Relaxed structures from a DFT study of a Si dangling bond (backed by two Si and one Ge, a centre of the Pb family) near the interface of SiO2 on Si0.75Ge0.25(001) strained to Si

They can include metastable forms and reference structures, such as a clean host or a free molecule. Learned potentials proposed many of the starting structures, and made any amorphous part.

A reaction's end (ClGe20H7O70Si113), relaxed in r2SCAN:
211
Lattice="10.8886 0 0 0 10.8886 0 0.5327 0.1803 30.2467" pbc="T T T"
O 2.82 8.208 0.146
O 8.332 2.721 0.238
Si 4.428 4.12 0.63
Si 1.665 7.11 0.587
Si 3.941 9.329 0.623
Si 1.296 1.294 0.708
Si 7.46 7.389 0.737
Si 9.152 9.116 0.728
Si 7.258 1.578 0.76
Si 9.451 3.787 0.824
Si 2.821 5.419 1.826
Si 8.326 5.536 1.949
Si 5.587 8.209 1.925
Si 2.833 0.05 1.966
Si 0.1 8.212 1.953
Si 5.693 2.778 2.056
Si 8.296 10.855 2.083
Si 0.046 2.612 2.17
Si 4.205 6.781 3.24
Si 4.216 1.414 3.319
Si 1.502 4.08 3.3
Si 1.469 9.564 3.33
Si 7.006 4.166 3.387
Si 9.699 6.817 3.361
Si 6.851 9.558 3.392
Si 9.61 1.284 3.509
Si 2.866 8.175 4.632
Si 2.869 2.77 4.697
Ge 0.136 5.417 4.741
Ge 5.529 5.455 4.729
Si 8.291 8.194 4.696
Si 8.306 2.762 4.765
Ge 0.118 10.826 4.828
Ge 5.504 10.914 4.776
Ge 1.506 1.408 6.134
Si 4.181 4.088 6.141
Ge 1.528 6.842 6.109
Ge 6.934 6.849 6.13
Si 4.142 9.502 6.12
Ge 6.922 1.418 6.159
Si 9.652 4.067 6.159
Si 9.599 9.485 6.177
Si 10.993 2.732 7.541
Si 5.533 2.76 7.531
Si 8.287 5.432 7.5
Si 2.854 5.454 7.524
Si 5.527 8.198 7.511
Si 10.992 8.157 7.511
Si 2.826 10.875 7.504
Si 8.277 10.893 7.531
Si 4.167 1.374 8.841
Si 9.613 1.379 8.906
Si 1.489 4.078 8.871
Si 6.93 4.089 8.882
Si 4.186 6.838 8.896
Si 9.637 6.791 8.854
Si 1.454 9.528 8.867
Si 6.897 9.542 8.875
Si 2.847 2.723 10.225
Si 8.277 8.16 10.186
Si 8.267 2.751 10.285
Ge 5.547 5.435 10.275
Ge 10.981 5.41 10.255
Si 2.83 8.221 10.252
Ge 5.501 10.912 10.253
Ge 10.963 10.862 10.283
Si 4.172 4.041 11.643
Ge 1.482 6.826 11.641
Si 9.551 9.474 11.625
Ge 1.507 1.373 11.66
Ge 6.846 1.422 11.699
Si 9.629 4.07 11.688
Ge 6.958 6.838 11.666
Si 4.141 9.578 11.676
Si 11.011 2.72 13.026
Si 2.876 5.428 12.986
Si 10.905 8.128 12.994
Si 5.544 8.24 12.974
Si 8.166 10.809 12.973
Si 8.303 5.44 13.076
Si 2.832 10.92 13.131
Si 5.452 2.768 13.152
Si 9.581 1.259 14.206
Si 4.281 6.814 14.286
Si 1.401 9.444 14.312
Si 1.524 4.101 14.351
Si 6.91 4.129 14.44
Si 9.615 6.82 14.478
Si 6.811 9.541 14.452
Si 4.098 1.435 14.613
Si 8.258 2.598 15.587
Si 2.78 8.032 15.566
Si 10.888 10.777 15.597
Ge 11.02 5.392 15.794
Ge 5.758 5.722 15.834
Si 8.252 8.241 15.794
Si 2.936 3.064 15.952
Ge 5.453 10.892 15.978
O 0.991 1.015 16.265
Si 9.853 3.645 16.891
Si 7.235 1.168 17.138
Si 4.204 4.628 17.129
Si 1.777 6.545 17.075
Si 3.899 9.362 17.066
Si 9.39 9.783 17.095
O 1.985 2.968 17.335
Si 0.612 2.117 17.398
Ge 6.968 7.161 17.503
O 8.327 10.926 17.634
O 3.022 5.654 17.665
O 2.555 10.046 17.889
H 9.368 4.071 18.208
O 6.882 2.126 18.407
O 5.066 4.12 18.419
O 1.102 7.332 18.35
O 9.948 8.999 18.436
H 2.042 9.405 18.4
H 3.068 0.351 18.479
Cl 3.926 1.406 18.63
Si 5.345 8.501 18.649
O 11.159 1.278 18.742
Si 10.627 7.702 19.148
Si 6.326 3.438 19.17
O 9.626 6.422 19.191
O 7.54 4.509 19.338
Si 8.039 6.057 19.431
O 5.815 9.838 19.502
O 4.796 7.449 19.792
Si 10.941 1.244 20.337
O 5.834 2.996 20.628
O 11.093 8.154 20.629
O 9.364 1.161 20.733
O 0.706 2.587 20.914
O 0.756 10.769 20.897
O 7.819 6.448 21.01
Si 5.657 10.331 21.051
O 4.696 0.692 21.37
O 3.285 2.912 21.394
Si 4.606 7.572 21.402
O 7.121 10.767 21.532
Si 4.749 2.293 21.591
Si 11.013 9.447 21.602
O 1.612 4.935 21.652
O 3.067 7.219 21.739
Si 8.638 0.233 21.857
Si 1.79 3.317 21.852
O 5.019 9.073 21.856
O 9.454 9.727 21.932
O 5.543 6.538 22.204
Si 7.086 6.126 22.431
Si 2.344 6.04 22.577
O 7.145 4.564 22.885
O 0.9 9.154 22.98
O 5.294 2.602 23.085
O 8.706 0.999 23.269
O 1.446 2.834 23.354
O 3.482 5.219 23.379
O 7.705 7.028 23.625
O 1.346 6.676 23.671
Si 6.313 3.571 23.878
H 1.95 3.194 24.091
Si 0.708 8.073 24.169
O 10.045 7.808 24.45
Si 8.121 1.236 24.747
O 7.283 2.622 24.756
O 5.453 4.491 24.901
Si 3.978 5.141 24.903
Si 8.621 7.27 24.937
O 7.205 10.839 25.167
O 1.396 8.621 25.505
O 2.854 4.184 25.585
O 4.037 6.612 25.558
O 9.385 1.426 25.738
O 8.776 5.856 25.731
O 8.007 8.409 25.92
O 5.476 8.841 25.946
H 2.834 10.628 26.064
Si 6.913 9.582 26.16
O 0.797 2.714 26.374
Si 4.562 7.689 26.649
Si 2.164 9.464 26.652
Si 10.196 2.256 26.856
Si 2.071 3.579 26.86
O 9.385 3.629 27.181
Si 8.99 5.207 27.2
O 3.279 8.448 27.289
O 3.112 2.613 27.625
O 5.279 4.164 27.647
O 6.946 10.195 27.665
O 1.644 4.811 27.804
O 5.41 6.846 27.755
O 1.1 9.98 27.759
O 10.188 6.047 27.927
O 5.388 1.459 27.954
O 7.608 5.362 28.018
O 10.384 1.23 28.104
Si 4.581 2.824 28.258
Si 6.03 5.454 28.314
Si 6.163 0.251 28.719
Si 0.591 5.55 28.779
Si 11.044 10.796 28.788
O 9.929 9.782 29.401
O 1.385 6.759 29.499
H 7.709 7.334 29.548
O 5.103 10.22 29.531
O 7.223 0.96 29.702
O 4.458 3.112 29.848
O 10.934 4.47 29.842
O 5.788 5.371 29.923
H 2.356 2.444 29.993
O 0.997 0.358 30.088

A reaction's end (ClGe20H7O70Si113), relaxed in r2SCAN:
211
Lattice="10.8886 0 0 0 10.8886 0 0.5327 0.1803 30.2467" pbc="T T T"
O 2.822 8.202 0.148
O 8.333 2.715 0.239
Si 4.418 4.111 0.639
Si 1.668 7.105 0.593
Si 3.944 9.323 0.625
Si 1.293 1.281 0.707
Si 7.461 7.381 0.75
Si 9.155 9.103 0.744
Si 7.259 1.568 0.754
Si 9.451 3.778 0.834
Si 2.822 5.417 1.838
Si 5.589 8.207 1.933
Si 2.838 0.047 1.966
Si 8.331 5.529 1.958
Si 0.107 8.207 1.963
Si 5.697 2.772 2.053
Si 8.301 10.854 2.085
Si 0.051 2.605 2.174
Si 4.21 6.782 3.249
Si 4.223 1.412 3.32
Si 1.505 4.077 3.306
Si 1.478 9.564 3.337
Si 7.009 4.16 3.391
Si 9.707 6.813 3.367
Si 6.858 9.558 3.395
Si 9.615 1.282 3.515
Si 2.877 8.182 4.643
Si 2.881 2.773 4.699
Ge 0.147 5.419 4.747
Ge 5.54 5.457 4.734
Si 8.303 8.198 4.698
Ge 5.517 0.03 4.777
Si 8.317 2.766 4.772
Ge 0.13 10.831 4.834
Ge 1.52 1.414 6.139
Si 4.192 4.093 6.145
Ge 1.539 6.847 6.116
Ge 6.948 6.855 6.133
Si 4.161 9.514 6.127
Ge 6.933 1.422 6.165
Si 9.666 4.074 6.167
Si 9.613 9.49 6.18
Si 11.016 2.746 7.547
Si 5.548 2.77 7.535
Si 8.307 5.446 7.506
Si 2.871 5.464 7.529
Si 5.548 8.21 7.516
Si 11.007 8.167 7.518
Si 2.851 10.894 7.511
Si 8.296 10.902 7.534
Si 4.181 1.403 8.86
Si 9.638 1.391 8.902
Si 1.51 4.095 8.883
Si 6.949 4.099 8.879
Si 4.207 6.849 8.897
Si 9.651 6.809 8.868
Si 1.486 9.534 8.861
Si 6.917 9.554 8.882
Si 8.296 8.182 10.207
Si 2.877 2.767 10.258
Si 8.292 2.766 10.276
Ge 11.004 5.432 10.266
Ge 5.573 5.451 10.271
Si 2.854 8.228 10.257
Ge 5.519 10.928 10.253
Ge 11.01 10.884 10.264
Si 9.615 9.502 11.609
Ge 1.532 1.394 11.664
Ge 6.87 1.444 11.685
Si 4.206 4.102 11.683
Si 9.648 4.086 11.685
Ge 1.512 6.837 11.661
Ge 6.969 6.847 11.676
Si 4.163 9.59 11.675
Si 8.234 10.848 12.926
Si 11.031 2.741 13.023
Si 5.549 8.246 12.983
Si 10.948 8.158 13.002
Si 2.911 5.488 13.056
Si 8.329 5.456 13.078
Si 2.863 10.939 13.127
Si 5.5 2.8 13.152
Si 9.582 1.315 14.211
Si 1.422 9.493 14.331
Si 1.551 4.095 14.36
Si 4.254 6.937 14.4
Si 6.928 9.527 14.358
Si 6.941 4.164 14.464
Si 9.655 6.834 14.464
Si 4.163 1.439 14.586
Si 8.326 2.677 15.644
Si 10.874 10.814 15.576
Si 2.792 8.236 15.75
Ge 11.095 5.451 15.772
Ge 5.758 5.752 15.844
Si 8.282 8.229 15.782
Ge 5.646 10.902 15.816
Si 2.966 3.03 15.944
O 0.959 1.051 16.264
Si 9.957 3.727 16.919
Si 7.295 1.174 17.112
Si 4.192 4.622 17.09
Si 1.803 6.602 17.119
Si 4.118 9.613 17.1
Si 9.413 9.775 17.076
Si 0.665 2.145 17.424
O 2.122 2.87 17.405
Ge 6.963 7.17 17.488
O 3.042 5.669 17.646
O 8.37 10.929 17.635
Cl 3.301 0.377 18.063
H 9.482 4.133 18.247
O 6.771 2.02 18.403
O 4.969 3.984 18.372
O 9.971 8.963 18.397
O 1.056 7.172 18.45
O 11.098 1.322 18.747
Si 5.397 8.529 18.683
Si 6.264 3.379 19.118
O 7.479 4.459 19.216
O 9.553 6.406 19.209
Si 10.581 7.66 19.153
Si 7.969 6.009 19.395
O 5.95 9.83 19.537
O 4.944 7.422 19.819
O 2.847 9.147 19.883
H 2.342 9.951 20.052
H 2.297 8.416 20.185
Si 10.839 1.281 20.335
O 5.788 3.006 20.599
O 11.009 8.143 20.645
O 9.26 1.211 20.725
O 0.617 2.606 20.937
O 0.619 10.783 20.899
O 7.734 6.335 20.984
Si 5.609 10.371 21.033
O 4.565 0.711 21.139
O 3.213 2.926 21.273
Si 4.63 7.608 21.408
Si 4.668 2.288 21.506
Si 10.855 9.453 21.585
O 6.981 10.961 21.638
O 1.563 4.949 21.663
O 3.09 7.183 21.7
Si 1.745 3.328 21.829
O 9.278 9.72 21.822
Si 8.545 0.28 21.855
O 5.029 9.112 21.878
O 5.528 6.593 22.286
Si 7.046 6.074 22.433
Si 2.337 6.045 22.566
O 7.043 4.505 22.868
O 5.189 2.535 23.023
O 0.73 9.194 22.973
O 8.771 0.954 23.298
O 1.483 2.811 23.334
O 3.451 5.201 23.373
O 1.36 6.739 23.641
O 7.764 6.936 23.603
Si 6.22 3.486 23.836
H 1.969 3.201 24.069
Si 0.676 8.103 24.166
O 10.049 7.766 24.535
Si 8.104 1.192 24.744
O 7.204 2.534 24.691
O 5.379 4.383 24.893
Si 3.939 5.102 24.899
Si 8.611 7.209 24.952
O 7.207 10.777 25.147
O 1.417 8.7 25.451
O 2.788 4.172 25.572
O 4.04 6.566 25.561
O 9.326 1.43 25.773
O 8.757 5.801 25.754
O 7.952 8.34 25.917
O 5.437 8.825 25.949
H 2.879 10.642 26.141
Si 6.888 9.54 26.155
O 0.763 2.69 26.398
Si 4.538 7.66 26.65
Si 2.167 9.469 26.658
Si 10.162 2.237 26.888
Si 2.04 3.562 26.865
O 9.364 3.609 27.237
Si 8.976 5.187 27.235
O 3.242 8.401 27.281
O 3.104 2.609 27.617
O 5.272 4.16 27.654
O 6.931 10.18 27.65
O 1.628 4.799 27.809
O 5.396 6.839 27.763
O 1.084 9.961 27.759
O 10.177 6.037 27.946
O 5.38 1.454 27.959
O 10.36 1.2 28.123
O 7.596 5.36 28.05
Si 4.57 2.819 28.26
Si 6.015 5.449 28.328
Si 6.161 0.24 28.713
Si 0.586 5.543 28.791
Si 11.036 10.771 28.799
O 9.928 9.754 29.412
O 1.386 6.751 29.506
O 5.104 10.21 29.53
H 7.712 7.33 29.561
O 7.228 0.947 29.693
O 4.442 3.109 29.85
O 10.938 4.462 29.856
O 5.768 5.37 29.935
H 2.344 2.425 29.981
O 0.995 0.337 30.094

A reaction's end (ClGe20H7O70Si113), relaxed in r2SCAN:
211
Lattice="10.8886 0 0 0 10.8886 0 0.5327 0.1803 30.2467" pbc="T T T"
O 2.819 8.208 0.142
O 8.33 2.722 0.235
Si 4.433 4.123 0.627
Si 1.664 7.11 0.583
Si 3.941 9.328 0.619
Si 1.297 1.299 0.706
Si 7.461 7.391 0.732
Si 9.153 9.119 0.723
Si 7.257 1.579 0.759
Si 9.449 3.789 0.822
Si 2.821 5.418 1.821
Si 8.324 5.537 1.946
Si 0.099 8.212 1.95
Si 5.586 8.207 1.922
Si 2.832 0.049 1.962
Si 5.694 2.779 2.055
Si 8.294 10.855 2.08
Si 0.043 2.611 2.168
Si 4.204 6.779 3.237
Si 4.216 1.413 3.316
Si 1.501 4.078 3.296
Si 1.469 9.563 3.327
Si 7.006 4.166 3.387
Si 9.698 6.817 3.357
Si 6.85 9.556 3.389
Si 9.608 1.283 3.507
Si 2.864 8.172 4.629
Si 2.866 2.766 4.694
Ge 0.134 5.414 4.737
Ge 5.526 5.452 4.727
Si 8.289 8.191 4.693
Si 8.304 2.76 4.765
Ge 0.116 10.823 4.825
Ge 5.502 10.911 4.773
Ge 1.504 1.403 6.131
Si 4.179 4.084 6.138
Ge 1.526 6.838 6.106
Ge 6.931 6.846 6.127
Si 4.14 9.498 6.117
Ge 6.919 1.415 6.157
Si 9.651 4.064 6.159
Si 9.598 9.481 6.174
Si 10.993 2.728 7.54
Si 5.529 2.755 7.529
Si 2.851 5.448 7.521
Si 8.284 5.428 7.498
Si 5.524 8.194 7.51
Si 10.989 8.151 7.508
Si 2.821 10.868 7.502
Si 8.274 10.888 7.528
Si 4.161 1.369 8.837
Si 9.612 1.374 8.901
Si 1.49 4.072 8.871
Si 6.925 4.085 8.879
Si 4.181 6.831 8.894
Si 9.633 6.787 8.854
Si 1.45 9.518 8.867
Si 6.894 9.536 8.873
Si 2.847 2.716 10.228
Si 8.273 8.154 10.187
Ge 5.492 10.905 10.247
Si 8.264 2.745 10.277
Ge 5.542 5.431 10.274
Ge 10.977 5.403 10.252
Si 2.824 8.208 10.253
Ge 10.958 10.854 10.28
Si 4.173 4.036 11.649
Ge 1.474 6.813 11.647
Si 9.545 9.471 11.626
Ge 1.504 1.361 11.657
Ge 6.841 1.418 11.685
Si 9.624 4.063 11.684
Ge 6.953 6.833 11.666
Si 4.138 9.565 11.671
Si 10.993 2.696 13.018
Si 2.869 5.414 12.996
Si 10.9 8.125 12.995
Si 5.537 8.231 12.977
Si 8.145 10.803 12.964
Si 5.47 2.768 13.15
Si 8.301 5.434 13.073
Si 2.826 10.902 13.124
Si 9.56 1.242 14.201
Si 1.488 4.085 14.348
Si 4.271 6.808 14.291
Si 1.405 9.425 14.317
Si 6.928 4.124 14.457
Si 9.598 6.821 14.475
Si 6.799 9.541 14.453
Si 4.127 1.406 14.584
Si 8.283 2.597 15.619
Si 2.79 8.03 15.583
Si 10.875 10.759 15.578
Ge 11.021 5.409 15.785
Ge 5.767 5.736 15.829
Si 8.238 8.247 15.798
Si 2.967 3.05 15.875
Ge 5.444 10.87 15.994
O 0.936 1.067 16.19
Si 9.882 3.675 16.917
Si 7.231 1.16 17.145
Si 4.204 4.625 17.089
Si 1.772 6.545 17.079
Si 3.781 9.435 17.107
Si 9.396 9.778 17.098
Si 0.609 2.105 17.383
O 2.116 2.802 17.38
Ge 6.904 7.22 17.505
O 2.999 5.607 17.637
O 8.332 10.923 17.638
O 2.324 9.964 17.694
H 2.982 2.088 18.189
H 9.415 4.066 18.253
O 6.862 2.101 18.426
O 5.007 4.049 18.387
O 1.061 7.205 18.381
O 9.958 8.991 18.426
H 2.358 10.583 18.434
O 11.19 1.25 18.723
Si 5.256 8.556 18.662
Cl 3.868 1.249 18.839
Si 10.618 7.688 19.144
Si 6.291 3.427 19.154
O 9.567 6.44 19.173
O 7.483 4.534 19.266
Si 7.984 6.08 19.41
O 5.773 9.871 19.523
O 4.777 7.471 19.807
Si 10.971 1.215 20.327
O 5.835 3.034 20.64
O 11.059 8.134 20.637
O 9.396 1.139 20.728
O 0.746 2.564 20.884
O 0.791 10.746 20.885
O 7.785 6.438 20.999
Si 5.683 10.32 21.09
O 4.777 0.708 21.446
O 3.301 2.893 21.432
Si 4.596 7.574 21.419
O 7.178 10.688 21.52
Si 4.782 2.313 21.627
Si 11.05 9.428 21.607
O 1.621 4.914 21.657
O 3.059 7.212 21.759
Si 8.67 0.229 21.87
Si 1.798 3.298 21.859
O 5.021 9.069 21.885
O 9.517 9.752 22.008
O 5.532 6.533 22.216
Si 7.08 6.138 22.434
Si 2.346 6.021 22.587
O 7.168 4.584 22.911
O 0.961 9.119 22.969
O 5.319 2.639 23.117
O 8.668 1.052 23.251
O 1.419 2.81 23.35
O 3.488 5.202 23.384
O 7.704 7.056 23.614
O 1.345 6.641 23.688
Si 6.336 3.603 23.912
H 1.915 3.163 24.097
Si 0.725 8.055 24.166
O 10.054 7.813 24.428
Si 8.121 1.258 24.749
O 7.295 2.651 24.799
O 5.471 4.531 24.924
Si 3.983 5.152 24.91
Si 8.629 7.286 24.923
O 7.21 10.855 25.165
O 1.398 8.599 25.513
O 2.87 4.186 25.596
O 4.023 6.63 25.551
O 9.403 1.426 25.721
O 8.776 5.872 25.719
O 8.025 8.429 25.91
O 5.49 8.844 25.938
H 2.819 10.628 26.038
Si 6.922 9.592 26.153
O 0.806 2.719 26.369
Si 4.566 7.699 26.643
Si 2.164 9.464 26.644
Si 10.203 2.261 26.845
Si 2.078 3.582 26.864
O 9.389 3.635 27.161
Si 8.991 5.213 27.185
O 3.292 8.469 27.288
O 3.111 2.611 27.635
O 5.279 4.161 27.647
O 5.41 6.845 27.744
O 6.952 10.199 27.661
O 1.645 4.812 27.807
O 1.1 9.986 27.751
O 10.189 6.049 27.917
O 5.388 1.457 27.951
O 7.609 5.362 28.005
O 10.383 1.236 28.095
Si 4.583 2.822 28.26
Si 6.031 5.454 28.306
Si 6.165 0.25 28.716
Si 0.587 5.553 28.775
Si 11.046 10.803 28.78
O 9.932 9.79 29.397
O 1.38 6.763 29.496
H 7.71 7.333 29.544
O 5.107 10.216 29.527
O 7.222 0.961 29.701
O 4.466 3.109 29.85
O 10.927 4.474 29.838
O 5.791 5.373 29.916
H 2.361 2.457 30.001
O 1.003 0.367 30.076

A reaction's end (ClGe20H5O69Si113), relaxed in r2SCAN:
208
Lattice="10.8886 0 0 0 10.8886 0 0.5327 0.1803 30.2467" pbc="T T T"
O 8.334 2.713 0.245
O 2.823 8.2 0.153
Si 4.413 4.115 0.629
Si 1.667 7.103 0.595
Si 3.943 9.323 0.629
Si 1.289 1.282 0.706
Si 9.15 9.106 0.743
Si 7.256 1.568 0.758
Si 9.449 3.781 0.834
Si 7.46 7.381 0.754
Si 2.822 5.416 1.841
Si 5.588 8.206 1.939
Si 2.832 0.043 1.968
Si 5.689 2.771 2.049
Si 8.328 5.527 1.963
Si 0.103 8.205 1.963
Si 8.297 10.852 2.09
Si 0.052 2.608 2.175
Si 4.22 1.408 3.322
Si 1.507 4.075 3.312
Si 4.21 6.779 3.254
Si 1.475 9.558 3.34
Si 7.005 4.155 3.392
Si 9.705 6.81 3.371
Si 6.857 9.555 3.404
Si 9.617 1.281 3.516
Si 2.876 8.175 4.648
Si 2.88 2.765 4.706
Ge 5.539 5.451 4.739
Si 8.302 8.192 4.706
Si 8.315 2.76 4.775
Ge 0.145 5.415 4.754
Ge 0.128 10.824 4.837
Ge 5.513 10.915 4.785
Ge 1.521 1.402 6.145
Ge 1.54 6.839 6.125
Ge 6.949 6.845 6.14
Si 4.157 9.505 6.135
Ge 6.933 1.415 6.172
Si 4.194 4.084 6.152
Si 9.665 4.065 6.173
Si 9.613 9.482 6.188
Si 5.549 2.762 7.546
Si 8.306 5.435 7.517
Si 2.872 5.452 7.537
Si 5.548 8.199 7.523
Si 11.007 8.158 7.528
Si 2.845 10.878 7.524
Si 8.295 10.892 7.542
Si 11.016 2.733 7.553
Si 4.184 1.385 8.865
Si 9.638 1.378 8.913
Si 1.514 4.077 8.89
Si 6.951 4.089 8.896
Si 4.208 6.836 8.905
Si 9.654 6.796 8.878
Si 1.478 9.522 8.883
Si 6.918 9.54 8.891
Si 8.299 8.168 10.217
Si 2.88 2.742 10.265
Si 8.297 2.751 10.291
Ge 5.574 5.443 10.288
Ge 11.006 5.411 10.271
Si 2.854 8.209 10.269
Ge 5.522 10.915 10.264
Ge 10.995 10.869 10.292
Si 9.594 9.484 11.643
Ge 1.531 1.378 11.68
Ge 6.881 1.421 11.699
Si 4.216 4.07 11.687
Si 9.656 4.068 11.701
Ge 1.518 6.806 11.669
Ge 6.979 6.837 11.694
Si 4.166 9.574 11.683
Si 11.033 2.72 13.049
Si 10.948 8.127 13.003
Si 5.557 8.242 12.996
Si 8.209 10.826 12.982
Si 2.911 5.437 13.059
Si 8.337 5.437 13.093
Si 2.86 10.914 13.137
Si 5.525 2.784 13.163
Si 9.591 1.287 14.244
Si 1.425 9.451 14.33
Si 1.552 4.068 14.398
Si 4.277 6.882 14.365
Si 6.871 9.531 14.438
Si 6.971 4.135 14.492
Si 9.657 6.819 14.478
Si 4.168 1.429 14.577
Si 10.893 10.774 15.592
Si 8.359 2.653 15.696
Si 2.806 8.147 15.693
Ge 11.094 5.436 15.798
Ge 5.78 5.737 15.84
Si 8.293 8.229 15.792
Ge 5.566 10.929 15.925
Si 3.004 2.992 15.953
O 1.022 0.981 16.261
Si 10.041 3.67 16.956
Si 4.217 4.604 17.085
Si 1.822 6.573 17.125
Si 4.042 9.501 17.108
Si 9.429 9.761 17.104
Si 7.299 1.164 17.166
Si 0.76 2.068 17.436
O 2.266 2.691 17.447
Ge 7.022 7.128 17.49
O 3.042 5.614 17.652
O 8.367 10.901 17.653
O 5.039 3.983 18.345
H 9.604 4.054 18.307
O 1.113 7.21 18.44
O 9.987 8.953 18.42
Cl 2.787 10.49 18.443
O 6.809 2.004 18.476
Si 5.446 8.499 18.618
O 11.102 1.279 18.742
Si 6.323 3.405 19.128
O 7.563 4.456 19.194
O 9.626 6.41 19.242
Si 10.651 7.678 19.182
Si 8.047 6.005 19.401
O 5.974 9.829 19.453
O 4.835 7.486 19.763
Si 10.874 1.283 20.339
O 5.821 3.127 20.621
O 9.292 1.214 20.728
O 11.071 8.17 20.663
O 0.642 2.644 20.875
Si 5.638 10.406 20.94
O 0.675 10.827 20.946
O 4.655 0.793 21.007
O 7.744 6.338 20.975
O 3.234 2.958 21.255
Si 4.584 7.66 21.361
Si 4.699 2.343 21.473
O 1.585 4.986 21.614
Si 10.937 9.48 21.6
O 7.026 10.892 21.587
O 3.053 7.263 21.684
Si 8.579 0.267 21.847
Si 1.758 3.365 21.785
O 4.925 9.197 21.758
O 9.352 9.732 21.849
O 5.528 6.683 22.229
Si 7.025 6.115 22.417
Si 2.328 6.092 22.53
O 6.995 4.553 22.87
O 5.2 2.532 23.005
O 0.789 9.218 23.004
O 8.733 0.971 23.285
O 1.471 2.853 23.288
O 3.459 5.262 23.34
O 1.339 6.735 23.627
O 7.731 6.969 23.6
Si 6.2 3.507 23.832
H 1.937 3.248 24.032
Si 0.673 8.103 24.166
O 10.03 7.788 24.49
Si 8.084 1.215 24.735
O 7.198 2.569 24.687
O 5.335 4.381 24.887
Si 3.912 5.133 24.875
Si 8.601 7.235 24.936
O 7.183 10.807 25.151
O 2.743 4.213 25.535
O 1.387 8.644 25.493
O 4.032 6.585 25.558
O 8.756 5.829 25.743
O 9.314 1.446 25.76
O 7.955 8.37 25.907
O 5.436 8.835 25.948
H 2.842 10.624 26.101
Si 6.882 9.56 26.152
O 0.757 2.697 26.386
Si 4.536 7.671 26.651
Si 2.151 9.459 26.66
Si 2.033 3.577 26.84
Si 10.155 2.248 26.875
O 9.361 3.625 27.221
Si 8.977 5.205 27.221
O 3.247 8.417 27.291
O 3.117 2.631 27.571
O 5.292 4.163 27.646
O 6.926 10.188 27.652
O 1.628 4.797 27.81
O 5.393 6.845 27.761
O 1.083 9.971 27.767
O 10.183 6.046 27.935
O 5.373 1.457 27.964
O 7.602 5.382 28.044
O 10.35 1.207 28.11
Si 4.571 2.831 28.244
Si 6.021 5.458 28.323
Si 6.156 0.245 28.716
Si 0.585 5.546 28.787
Si 11.024 10.782 28.796
O 9.917 9.761 29.412
O 1.388 6.75 29.506
O 5.104 10.212 29.537
H 7.708 7.33 29.566
O 7.225 0.951 29.695
O 4.424 3.126 29.833
O 10.928 4.469 29.852
O 5.772 5.373 29.931
H 2.347 2.417 29.973
O 0.973 0.348 30.098
